Relaxed point defects in LiB6C (Amm2)

Each is one defect in a periodic cell, named by the atoms that it adds and removes. Nearby atoms may have rearranged, and its site needn't be the most stable one. Unless it was free, the lattice is the bulk crystal's, which may come from another functional.

One B vacancy (B95C16Li16, net moment 1 μB), relaxed in r2SCAN:
127
Lattice="0 8.9869 -5.6352 0 -8.9869 -5.6352 -9.3862 0 16.9057" pbc="T T T"
B -1.48 0.058 -8.014
C -0.676 0.034 -6.653
B -0.918 3.604 -6.659
B -0.91 -3.624 -6.645
Li -0.02 -1.849 -5.648
Li -0.001 1.859 -5.625
B -3.197 0 -5.286
B -1.482 0.015 -5.283
B -1.496 -4.504 -5.2
B -1.489 4.496 -5.204
B -2.337 -1.518 -4.75
B -2.352 1.529 -4.75
B -1.084 -8.031 -3.842
C -0.696 -4.524 -3.839
B -3.778 -0.886 -3.83
B -0.906 -0.873 -3.831
B -3.784 0.875 -3.832
B -0.906 0.884 -3.833
C -0.692 4.498 -3.84
B -0.837 8.254 -3.834
B -2.337 -1.514 -2.921
B -2.354 1.526 -2.924
Li -0.007 -2.658 -2.836
Li -0.014 2.631 -2.811
B -3.214 -4.48 -2.465
B -1.496 -4.506 -2.468
B -3.208 4.512 -2.47
B -1.492 4.498 -2.465
B -3.199 0.001 -2.385
B -1.48 0.018 -2.389
B -2.378 -6.001 -1.93
B -2.342 -2.968 -1.935
B -2.36 2.98 -1.936
B -2.327 6.032 -1.934
B -3.795 -5.357 -1.005
B -3.789 -3.602 -1.009
B -0.908 -3.621 -1.017
C -5.349 -0.041 -1.016
C -3.984 -0.014 -1.019
C -0.674 0.036 -1.038
B -3.796 3.631 -1.022
B -0.921 3.598 -1.006
B -3.788 5.387 -1.019
B -2.357 -6.004 -0.102
B -2.328 -2.96 -0.104
B -2.382 2.989 -0.11
B -2.342 6.016 -0.101
Li -4.679 -1.865 0.007
Li -4.702 1.844 -0.023
B -6.172 -0.026 0.349
B -3.199 0.005 0.349
B -1.483 0.055 0.335
B -3.21 -4.475 0.435
B -3.219 4.509 0.43
B -2.296 -1.489 0.877
B -2.426 1.552 0.868
C -5.384 -4.493 1.794
C -4.014 -4.477 1.793
B -5.594 -0.895 1.801
B -3.75 -0.883 1.803
B -5.605 0.861 1.802
B -3.82 0.874 1.803
C -5.389 4.49 1.795
C -4.018 4.504 1.794
B -7.041 -1.536 2.709
B -2.297 -1.485 2.72
B -7.035 1.503 2.715
B -2.424 1.548 2.723
Li -4.704 -6.339 2.798
Li -4.708 -2.641 2.818
Li -4.696 2.642 2.806
Li -4.7 6.344 2.818
B -6.189 -4.498 3.168
B -7.893 -0.019 3.229
B -6.169 -0.025 3.246
B -3.2 0.005 3.247
B -6.194 4.485 3.17
B -7.051 -2.984 3.701
B -7.047 2.956 3.703
B -5.604 -5.37 4.62
B -5.615 -3.61 4.625
C -8.689 -0.018 4.575
C -5.348 -0.039 4.597
C -3.983 -0.013 4.603
B -5.608 3.609 4.628
B -5.617 5.371 4.624
B -7.043 -6.023 5.534
B -7.064 -2.983 5.538
B -7.061 2.954 5.542
B -7.052 5.998 5.535
Li -4.659 -1.86 5.635
Li -4.664 1.836 5.612
B -7.831 -0.023 5.886
B -6.142 -0.072 5.958
B -7.91 -4.505 6.07
B -6.189 -4.5 6.07
B -7.912 4.473 6.074
B -6.19 4.483 6.073
B -7.014 1.414 6.428
B -7.033 -7.48 6.516
B -7.042 -1.497 6.491
B -7.042 7.447 6.519
C -8.709 -4.497 7.431
B -5.588 -0.901 7.434
B -8.437 -0.65 7.425
B -5.629 0.868 7.436
C -8.713 4.463 7.432
B -7.05 -1.485 8.369
B -6.984 1.427 8.446
Li -9.36 -2.566 8.454
Li -9.177 2.44 8.466
B -7.91 -4.505 8.806
B -7.907 4.474 8.802
B -6.136 -0.074 8.906
B -7.835 0.008 8.966
B -7.07 -2.978 9.334
B -7.043 2.958 9.336
B -8.491 -5.388 10.258
B -8.489 -3.628 10.262
C -8.69 -0.005 10.266
B -8.485 3.603 10.26
B -8.487 5.361 10.255
Li -9.241 -7.195 11.339
Li -9.357 7.173 11.266
B -7.891 -0.015 11.631
B -8.477 -0.888 13.07
B -8.468 0.872 13.072
